Relaxed structures: InAs0.375P0.625/InP on In0.5Al0.5As(001)

Each layer is strained to the substrate's lattice, and an alloy is one quasirandom cell.

Bulk InAs0.375P0.625, strained in its (001) plane (InAs0.375P0.625), relaxed in r2SCAN+rVV10:
{"group": "Pm", "cell": {"a": 8.31, "b": 8.31, "c": 12.103, "beta": 90.0}, "sites": [["As", "1a", 0.5013, 0, 0.9355], ["As", "1a", 0.5026, 0, 0.4396], ["As", "1a", 0.9976, 0, 0.4397], ["As", "1b", 0.5024, 0.5, 0.4393], ["As", "2c", 0.2482, 0.252, 0.1852], ["In", "1a", 0.2442, 0, 0.8104], ["In", "1a", 0.2499, 0, 0.3127], ["In", "1a", 0.7504, 0, 0.3063], ["In", "1a", 0.7556, 0, 0.8088], ["In", "1b", 0.2442, 0.5, 0.3167], ["In", "1b", 0.2497, 0.5, 0.8142], ["In", "1b", 0.7502, 0.5, 0.8127], ["In", "1b", 0.7558, 0.5, 0.3102], ["In", "2c", 0.5006, 0.2503, 0.5696], ["In", "2c", 0.5053, 0.2558, 0.0613], ["In", "2c", 0.9949, 0.2502, 0.0574], ["In", "2c", 0.9993, 0.2557, 0.5657], ["P", "1a", 0.9985, 0, 0.9357], ["P", "1b", 0.5014, 0.5, 0.9352], ["P", "1b", 0.9975, 0.5, 0.4396], ["P", "1b", 0.9986, 0.5, 0.9355], ["P", "2c", 0.248, 0.2518, 0.6896], ["P", "2c", 0.7518, 0.2518, 0.6895], ["P", "2c", 0.752, 0.2519, 0.1856]]}

A superlattice of the two layers (11 As, 48 In and 37 P atoms), relaxed in r2SCAN:
96
Lattice="8.3099 0 0 0 8.3099 0 0 0 35.8343" pbc="T T T"
In 8.267 0.001 0.719
In 4.2 4.169 0.739
In 8.267 4.154 0.719
In 4.2 8.296 0.739
As 2.07 4.166 2.247
As 2.07 8.299 2.247
P 6.242 4.165 2.253
P 6.242 8.3 2.253
In 6.236 2.077 3.714
In 6.272 6.232 3.75
In 2.078 2.077 3.793
In 2.037 6.232 3.829
As 4.178 2.077 5.322
As 8.29 2.077 5.323
As 4.174 6.232 5.316
P 8.289 6.232 5.307
In 8.304 4.204 6.836
In 8.304 8.261 6.836
In 4.16 4.158 6.888
In 4.16 8.307 6.888
P 2.061 4.171 8.334
P 6.249 4.171 8.334
P 2.061 8.294 8.334
P 6.249 8.294 8.334
In 2.03 2.077 9.79
In 6.277 2.077 9.773
In 2.076 6.232 9.837
In 6.235 6.232 9.82
As 4.164 2.077 11.304
P 8.297 2.077 11.301
P 4.167 6.232 11.297
P 8.299 6.232 11.299
In 4.198 4.205 12.82
In 8.27 4.157 12.769
In 4.198 8.26 12.82
In 8.27 8.308 12.769
As 2.061 4.176 14.316
P 6.252 4.174 14.315
As 2.061 8.289 14.316
P 6.252 8.291 14.315
In 2.078 2.077 15.849
In 6.235 2.077 15.762
In 6.288 6.232 15.824
In 2.02 6.232 15.911
As 4.181 2.077 17.373
As 8.286 2.077 17.375
As 4.177 6.232 17.37
P 8.284 6.232 17.402
In 4.166 4.158 18.94
In 8.298 4.188 18.912
In 4.166 8.307 18.94
In 8.298 8.277 18.912
P 2.069 4.161 20.385
P 6.24 4.161 20.409
P 2.069 8.304 20.385
P 6.24 8.304 20.409
In 2.069 2.077 21.853
In 6.24 2.077 21.868
In 2.076 6.232 21.866
In 6.233 6.232 21.88
P 0.003 2.077 23.339
P 4.151 2.077 23.324
P 0.003 6.232 23.342
P 4.151 6.232 23.339
In 0.001 0.001 24.807
In 4.153 0.003 24.802
In 0.001 4.154 24.807
In 4.153 4.152 24.802
P 2.079 0.001 26.274
P 6.231 0.001 26.274
P 2.079 4.154 26.274
P 6.231 4.154 26.274
In 2.078 2.077 27.741
In 6.232 2.077 27.745
In 2.078 6.232 27.741
In 6.232 6.232 27.744
P 0.003 2.077 29.212
P 4.152 2.077 29.212
P 0.003 6.232 29.214
P 4.152 6.232 29.212
In 0.005 0.002 30.683
In 4.15 0 30.681
In 0.005 4.153 30.683
In 4.15 4.155 30.681
P 6.231 0.003 32.141
P 6.231 4.152 32.141
P 2.079 0.003 32.164
P 2.079 4.152 32.164
In 2.087 2.077 33.644
In 6.223 2.077 33.612
In 2.077 6.232 33.631
In 6.233 6.232 33.599
P 4.171 2.077 35.114
P 8.294 2.077 35.086
P 4.171 6.232 35.086
P 8.295 6.232 35.085
